Relaxed structures from a DFT study of a Si dangling bond (backed by three Si) near the interface of HfO2/SiO2 on Si(001) (model 2)

They can include metastable forms and reference structures, such as a clean host or a free molecule. Learned potentials proposed many of the starting structures, and made any amorphous part.

A periodic cell (H7Hf66O260Si244, net moment 1 μB), relaxed in HSE06:
577
Lattice="10.8885 10.8885 0 -10.8885 10.8885 0 -0.2638 -0.329 39.0348" pbc="T T T"
O -2.928 7.972 0.207
O 7.953 7.987 0.202
O 2.734 8.065 0.28
O 2.739 18.952 0.284
O -8.215 13.46 0.366
O 2.681 13.458 0.368
Si 1.649 6.889 0.615
Si -1.866 9.166 0.569
Si 9.023 9.173 0.566
Si 1.65 17.779 0.615
Si -1.913 3.433 0.745
Si -4.048 6.875 0.679
Si 6.839 6.884 0.672
Si 3.843 9.181 0.75
Si -9.306 12.309 0.738
Si 1.589 12.308 0.74
Si -3.542 12.49 0.669
Si 7.361 12.51 0.656
Si -7.043 9.182 0.753
Si -1.938 14.279 0.818
Si -7.137 14.595 0.813
Si 3.756 14.595 0.815
Si -0.112 18.91 1.75
Si -0.113 8.015 1.752
Si -2.862 5.234 1.92
Si -5.424 13.398 1.868
Si 5.471 13.4 1.871
Si -2.856 16.135 1.907
Si -0.111 2.523 1.969
Si -8.216 10.721 2.047
Si 2.673 10.718 2.048
Si -0.1 13.407 1.978
Si 2.62 5.305 2.079
Si -5.52 8.021 2.089
Si 5.368 8.024 2.086
Si -2.798 10.736 2.058
Si 8.093 10.751 2.053
Si 2.62 16.193 2.079
Si -1.425 6.627 3.206
Si -1.419 17.519 3.203
Si 1.21 3.934 3.349
Si 1.217 9.333 3.266
Si -6.794 12.08 3.317
Si 4.098 12.079 3.315
Si -4.185 14.798 3.313
Si 6.696 14.8 3.329
Si 1.218 20.225 3.267
Si 4.025 6.62 3.409
Si -4.19 9.416 3.409
Si 6.698 9.424 3.401
Si -1.368 12.02 3.391
Si 9.523 12.027 3.393
Si 1.213 14.825 3.354
Si 4.024 17.508 3.41
Si -2.773 7.986 4.636
Si 2.669 13.45 4.637
Si -8.221 13.452 4.637
Si -2.774 18.879 4.63
Si -0.126 5.303 4.683
Si 2.603 8.003 4.663
Si -0.046 10.661 4.735
Si -2.787 13.435 4.653
Si 8.099 13.434 4.663
Si -5.52 16.129 4.728
Si 5.365 16.13 4.734
Si -0.127 16.192 4.683
Si 2.603 18.892 4.663
Si -0.046 21.557 4.733
Si -5.539 10.743 4.766
Si 5.349 10.742 4.766
Si -1.459 3.917 6.038
Si -4.14 6.63 6.022
Si 1.266 6.638 6.032
Si -9.559 12.07 6.018
Si 1.328 12.068 6.016
Si -1.461 14.805 6.035
Si -4.14 17.521 6.016
Si 1.265 17.528 6.032
Si -1.439 9.323 6.059
Si -6.927 9.353 6.051
Si 3.961 9.353 6.05
Si -4.143 12.105 6.057
Si 6.743 12.101 6.061
Si -6.897 14.79 6.066
Si 3.99 14.789 6.069
Si -1.439 20.215 6.055
Si -0.058 2.545 7.359
Si -2.808 5.276 7.404
Si 2.627 5.283 7.398
Si -5.534 7.979 7.373
Si -0.077 7.975 7.418
Si 5.355 7.979 7.371
Si -8.252 10.718 7.422
Si -2.803 10.713 7.397
Si 2.636 10.718 7.422
Si 8.085 10.712 7.399
Si -5.506 13.45 7.418
Si -0.059 13.433 7.356
Si 5.382 13.449 7.421
Si -2.809 16.166 7.4
Si 2.625 16.172 7.398
Si -0.078 18.867 7.416
Si 1.276 3.91 8.742
Si -4.171 9.334 8.734
Si 6.716 9.332 8.735
Si -6.866 12.071 8.747
Si -1.427 12.085 8.73
Si 4.021 12.071 8.748
Si 9.461 12.084 8.731
Si 1.274 14.798 8.741
Si -1.446 6.62 8.763
Si 3.995 6.638 8.763
Si 1.271 9.348 8.772
Si -4.154 14.822 8.783
Si 6.734 14.821 8.785
Si -1.446 17.51 8.76
Si 3.995 17.525 8.763
Si 1.271 20.237 8.772
Si -0.1 5.251 10.109
Si -2.811 7.98 10.11
Si 2.642 8.004 10.144
Si -5.521 10.694 10.089
Si -0.128 10.688 10.102
Si 5.367 10.694 10.089
Si -8.222 13.448 10.077
Si 2.665 13.448 10.078
Si -2.745 13.471 10.116
Si 8.144 13.47 10.118
Si -0.101 16.14 10.107
Si -5.532 16.174 10.133
Si 5.356 16.173 10.134
Si -2.811 18.868 10.11
Si 2.642 18.892 10.144
Si -0.128 21.576 10.103
Si -9.62 12.072 11.357
Si -4.121 12.059 11.377
Si 1.268 12.073 11.357
Si 6.767 12.058 11.378
Si -4.158 6.636 11.492
Si 1.234 6.62 11.451
Si -1.489 9.337 11.502
Si -6.864 9.371 11.5
Si 4.023 9.371 11.501
Si -6.871 14.785 11.478
Si 4.017 14.785 11.478
Si -4.158 17.525 11.492
Si 1.233 17.509 11.451
Si -1.489 20.225 11.502
Si -1.41 3.937 11.556
Si -1.411 14.826 11.555
Si 0.027 2.511 12.805
Si 2.607 5.269 12.782
Si -0.144 7.941 12.85
Si -2.854 10.742 12.833
Si 8.035 10.742 12.833
Si -8.3 10.771 12.752
Si 2.588 10.771 12.752
Si -5.438 13.381 12.752
Si 0.026 13.401 12.805
Si 5.45 13.382 12.753
Si 2.606 16.158 12.782
Si -0.144 18.83 12.85
Si -2.836 5.294 12.917
Si -5.466 8.03 12.866
Si 5.422 8.03 12.866
Si -2.836 16.182 12.917
Si -1.394 1.179 14.107
Si 4.005 6.621 14.088
Si 1.263 9.358 14.08
Si -6.914 12.135 14.074
Si -1.395 12.068 14.107
Si 3.974 12.135 14.074
Si 4.005 17.509 14.087
Si 1.264 20.246 14.08
Si 1.383 3.842 14.221
Si -4.153 14.699 14.226
Si 1.382 14.731 14.221
Si 6.735 14.698 14.226
Si -1.54 6.688 14.346
Si -4.222 9.478 14.309
Si 6.666 9.478 14.309
Si -1.54 17.576 14.346
Si -5.924 15.778 15.302
Si 4.964 15.778 15.302
Si -0.342 4.928 15.367
Si -8.081 8.168 15.359
Si 2.807 8.169 15.359
Si -0.235 10.534 15.425
Si -7.492 13.996 15.41
Si 3.397 13.996 15.41
Si -0.343 15.817 15.367
Si -0.235 21.422 15.425
Si -2.503 2.66 15.534
Si -6.011 10.538 15.527
Si 4.877 10.538 15.527
Si -2.503 13.549 15.535
Si -2.603 8.46 15.684
Si 8.285 8.46 15.684
O -1.457 3.859 15.891
O -7.014 9.293 15.885
O 3.873 9.295 15.885
O -1.458 14.748 15.892
O -1.352 9.464 15.995
O -1.352 20.352 15.996
O 2.081 7.476 16.639
H -10.472 11.168 16.604
H 0.415 11.17 16.604
O 2.082 18.364 16.638
O 0.443 5.35 16.707
H -5.618 16.128 16.718
H 5.27 16.128 16.718
O 0.443 16.238 16.707
O -2.833 12.786 16.936
O 8.056 12.786 16.936
O -5.832 11.285 16.974
O 5.057 11.285 16.974
O -7.094 13.59 16.979
O 3.795 13.59 16.979
O -3.319 8.324 17.17
O 7.57 8.323 17.171
Si 1.186 6.483 17.521
Si 1.186 17.371 17.521
Si -6.24 12.565 17.894
Si 4.649 12.566 17.894
O 0.019 7.356 18.209
O 0.019 18.244 18.209
Si -3.278 12.346 18.432
Si 7.611 12.346 18.432
O 2.131 5.637 18.534
O -3.31 10.709 18.496
O 7.579 10.709 18.496
O 2.131 16.525 18.534
Si -3.311 9.098 18.602
Si 7.577 9.098 18.602
O -4.804 12.946 18.585
O 6.086 12.947 18.584
O -6.986 7.421 19.076
O 3.903 7.42 19.075
O -7.296 12.371 19.137
O 3.594 12.371 19.137
O -2.006 8.594 19.427
O -6.749 9.952 19.393
O 4.139 9.952 19.393
O -2.006 19.482 19.427
O -2.243 2.026 19.545
O -4.571 8.544 19.492
O 6.318 8.544 19.492
O -2.243 12.915 19.545
Si -0.548 7.899 19.605
Si -0.548 18.787 19.605
Si 3.07 6.184 19.712
Si 3.07 17.072 19.712
Si -6.142 8.542 19.87
Si 4.746 8.542 19.87
Si -7.262 11.213 20.231
Si 3.627 11.213 20.231
O 4.168 5.159 20.264
O 0.564 8.779 20.305
O 4.168 16.048 20.264
O 0.564 19.667 20.305
O -0.423 3.797 20.575
O -0.93 6.597 20.561
O -0.423 14.685 20.576
O -0.93 17.485 20.561
Si -1.244 2.393 20.806
O -4.117 5.798 20.775
Si -1.244 13.282 20.806
O -4.117 16.687 20.774
O 2.018 6.573 20.911
O 2.018 17.461 20.911
O -0.16 1.149 20.997
O -8.67 10.775 20.951
O 2.218 10.775 20.951
O -0.161 12.037 20.997
Si -5.478 15.999 21.294
Si 5.411 15.998 21.294
O -6.647 8.372 21.42
O 4.242 8.372 21.42
O -6.308 11.56 21.472
O 4.581 11.56 21.472
Hf -2.634 6.712 21.69
Hf 1.952 8.511 21.726
O -5.319 14.452 21.684
O 5.57 14.452 21.684
Hf -2.634 17.6 21.69
Hf 1.952 19.4 21.726
Hf 0.238 5.241 21.825
O -3.905 10.473 21.752
O 6.984 10.473 21.751
Hf 0.238 16.13 21.825
Si -9.879 11.435 21.924
Si 1.01 11.435 21.924
O -2.113 2.441 22.182
O -2.113 13.329 22.182
O -1.797 8.654 22.263
O -1.797 19.542 22.263
Si -5.214 11.101 22.525
Si 5.675 11.101 22.525
O -4.076 7.949 22.639
O 6.812 7.949 22.639
Si -3.208 9.35 22.699
Si 7.681 9.35 22.698
O -10.213 10.022 22.7
O 0.676 10.022 22.7
O -1.697 5.448 22.794
O -5.815 5.751 22.806
O 5.074 5.751 22.806
O -1.697 16.336 22.794
O -9.235 12.477 22.929
O 1.653 12.478 22.929
O 0.571 7.364 22.981
O 0.571 18.252 22.981
O -0.01 3.724 23.078
O 2.026 5.026 23.134
O -0.01 14.613 23.078
O 2.026 15.915 23.135
O -7.972 8.185 23.526
O 2.916 8.185 23.526
O -4.838 12.372 23.47
O 6.051 12.372 23.47
Hf -5.972 7.724 23.633
Hf 4.917 7.724 23.633
Hf -5.486 14.424 23.62
Hf 5.403 14.424 23.621
O -5.527 9.97 23.672
O 5.362 9.97 23.672
Hf -1.777 3.326 23.923
Hf -1.777 14.214 23.924
Hf -0.508 8.859 24.042
Hf -0.508 19.747 24.042
Hf 1.612 3.195 24.13
O -2.816 10.021 24.117
O 8.073 10.021 24.116
Hf 1.612 14.084 24.13
O -3.692 3.982 24.277
O -7.211 13.707 24.323
O 3.678 13.707 24.324
O -3.692 14.871 24.276
Hf 1.959 6.564 24.476
Hf 1.959 17.453 24.476
O -1.93 7.72 24.981
O -1.93 18.609 24.981
O -0.132 2.414 25.212
O 3.817 6.556 25.187
Hf -4.211 11.284 25.239
Hf 6.678 11.284 25.239
O -0.132 13.303 25.213
O 3.816 17.444 25.187
O -4.746 7.518 25.287
O 6.143 7.518 25.287
O -2.622 12.747 25.27
O 8.266 12.747 25.269
O 0.652 5.229 25.369
O 0.056 10.247 25.437
O 0.652 16.117 25.369
O 0.057 21.136 25.436
O 0.657 7.827 25.616
O 0.657 18.716 25.616
O -1.794 4.484 25.91
O -5.668 15.267 25.862
O 5.22 15.266 25.863
O -1.794 15.373 25.91
O 2.042 3.335 26.149
Hf -0.915 6.34 26.132
O -5.062 12.857 26.141
O 5.827 12.857 26.141
O 2.042 14.224 26.149
Hf -0.915 17.229 26.132
Hf -1.082 0.835 26.297
Hf -1.082 11.724 26.298
Hf -3.715 3.604 26.4
Hf -3.373 8.563 26.429
Hf 7.516 8.563 26.43
Hf -6.964 13.641 26.423
Hf 3.924 13.641 26.424
Hf -3.715 14.492 26.399
O -5.181 10.045 26.451
O 5.707 10.045 26.451
O -2.678 10.494 26.559
O 8.211 10.494 26.559
Hf -5.717 6.298 26.768
Hf 5.171 6.298 26.768
Hf 0.221 3.707 27.028
Hf 0.221 14.596 27.029
O -7.795 8.8 27.235
O 3.093 8.801 27.235
Hf -9.693 9.423 27.174
Hf 1.195 9.423 27.175
O -7.542 11.872 27.273
O 3.347 11.872 27.274
O -4.046 5.231 27.536
O -1.913 7.563 27.481
O -4.046 16.12 27.535
O -1.914 18.451 27.481
O -1.153 2.324 27.688
O -1.152 13.212 27.689
O -4.598 7.774 27.833
O 6.29 7.775 27.833
O 0.069 0.061 27.892
O -0.198 5.537 27.872
O 0.069 10.95 27.893
O -0.198 16.426 27.872
Hf -6.401 10.133 28.139
Hf 4.488 10.133 28.139
O 3.832 6.213 28.263
O -3.654 13.688 28.307
O 7.234 13.688 28.308
O -7.017 14.399 28.329
O 3.872 14.399 28.33
O 3.832 17.1 28.262
O 1.112 2.724 28.539
O 0.746 7.996 28.48
O 1.112 13.613 28.54
O 0.746 18.885 28.48
O -4.426 10.127 29.082
O 6.462 10.127 29.081
O -8.571 10.031 29.212
O 2.316 10.03 29.213
Hf -7.99 12.791 29.182
Hf 2.898 12.792 29.184
Hf -0.967 7.114 29.304
Hf -8.168 7.728 29.286
Hf 2.72 7.729 29.287
Hf -0.967 18.003 29.304
O -6.28 11.733 29.44
O 4.608 11.732 29.441
Hf -0.373 1.379 29.457
Hf -3.722 4.493 29.527
Hf -0.373 12.268 29.458
Hf -3.722 15.382 29.526
O -6.422 8.617 29.64
O 4.465 8.618 29.64
Hf -4.282 12.164 29.581
Hf 6.606 12.163 29.581
O -2.272 11.657 29.663
O 8.616 11.658 29.663
O -2.019 5.443 29.767
O -2.019 16.332 29.767
Hf -4.474 8.14 29.866
Hf 6.414 8.139 29.867
Hf 4.133 4.795 30.019
O -4.952 6.038 29.993
O 5.936 6.038 29.993
Hf 4.133 15.683 30.019
O -2.338 8.429 30.079
O -2.339 19.317 30.08
O -5.237 14.094 30.267
O 5.65 14.094 30.268
O 2.719 6.052 30.537
O -9.378 12.141 30.498
O 1.51 12.142 30.5
O 2.719 16.941 30.537
O 2.898 3.284 30.816
O -0.386 10.489 30.818
O 10.503 10.488 30.816
O 2.898 14.173 30.818
O -0.392 2.844 31.047
O -0.165 6.428 31.012
O -0.392 13.732 31.048
O -0.165 17.317 31.012
O 1.807 8.229 31.107
O 1.808 19.118 31.106
Hf -9.255 10.198 31.201
Hf 1.632 10.198 31.203
Hf -2.364 10.316 31.264
Hf 8.524 10.315 31.262
O -3.042 3.796 31.369
O -3.041 14.684 31.368
O -3.887 11.996 31.518
O 6.999 11.996 31.519
Hf -1.193 4.709 31.584
Hf -1.192 15.598 31.585
O -4.104 9.176 31.682
O 6.781 9.178 31.68
Hf 1.383 2.728 32.03
Hf 1.383 13.617 32.032
O -7.514 10.389 32.084
O 3.372 10.391 32.087
O -5.934 15.651 32.142
O 4.955 15.651 32.144
Hf 1.545 6.528 32.268
Hf -4.751 13.769 32.321
Hf 6.135 13.768 32.322
Hf 1.546 17.418 32.269
O 0.796 4.58 32.493
O 0.796 15.469 32.494
O -5.534 7.445 32.646
O 5.352 7.446 32.642
O -9.747 11.646 32.925
O 1.14 11.648 32.928
O -6.218 12.525 32.874
O 4.668 12.525 32.88
Si -4.708 8.752 33.14
Si 6.177 8.752 33.138
Si -6.15 6.018 33.181
Si 4.739 6.018 33.179
O -2.035 10.346 33.237
O 8.854 10.344 33.234
O -1.88 5.362 33.298
Si -6.695 11.051 33.291
Si 4.189 11.051 33.296
O -1.881 16.252 33.298
O 3.171 6.227 33.379
O 3.171 17.117 33.38
O 0.575 7.59 33.617
O 0.575 18.48 33.617
O -5.564 9.977 33.751
O 5.321 9.976 33.753
O -3.493 8.444 34.175
O 7.394 8.443 34.17
O -4.33 14.216 34.186
O 6.558 14.215 34.187
O 1.592 2.631 34.402
Si -9.209 11.828 34.442
Si 1.676 11.829 34.447
O 1.592 13.521 34.406
O -5.278 5.764 34.505
O 5.612 5.766 34.502
Si -2.341 9.54 34.608
Si 8.545 9.538 34.605
O -7.721 11.259 34.572
O 3.163 11.256 34.578
Si -1.648 5.141 34.868
Si -1.648 16.031 34.867
O -0.696 3.817 35.029
O -0.696 14.707 35.026
Si 0.028 7.64 35.115
Si 0.028 18.53 35.115
Si -4.494 4.542 35.213
O -0.979 8.905 35.233
Si -4.494 15.431 35.211
O -0.981 19.793 35.231
Si 0.802 3.571 35.55
O -0.866 6.365 35.541
O -0.866 17.254 35.541
O -10.123 11.295 35.648
Si 0.801 14.463 35.551
O -3.014 4.97 35.699
O 0.756 11.304 35.652
O -3.015 15.86 35.699
O 1.627 4.907 35.787
O -2.977 10.401 35.843
O 7.905 10.397 35.837
O 1.628 15.8 35.786
O 1.32 7.543 36.13
O 1.32 18.433 36.13
O -5.407 15.146 36.511
O 5.484 15.145 36.514
Si 1.925 6.173 36.77
Si 1.927 17.063 36.769
O 0.737 2.663 36.882
O 0.732 13.561 36.887
Si 0.24 1.124 37.013
O 3.542 6.178 36.958
Si 0.234 12.023 37.019
O 3.544 17.067 36.958
O -1.357 1.073 37.113
O -1.364 11.973 37.129
Si -2.535 10.866 37.321
Si 8.353 10.864 37.312
Si 4.686 5.185 37.56
Si 4.687 16.073 37.562
O -3.765 11.554 38.147
O 7.13 11.564 38.137
O 1.145 5.887 38.177
O -1.896 9.642 38.196
O 8.991 9.642 38.191
O 1.147 16.778 38.176
O -10.022 11.341 38.333
O 0.867 11.346 38.334
H -1.803 3.492 38.395
O -5.125 6.058 38.392
O 5.763 6.064 38.387
O 3.955 4.115 38.497
O 3.953 15.003 38.497
H -6.679 9.443 38.578
H 4.204 9.445 38.575
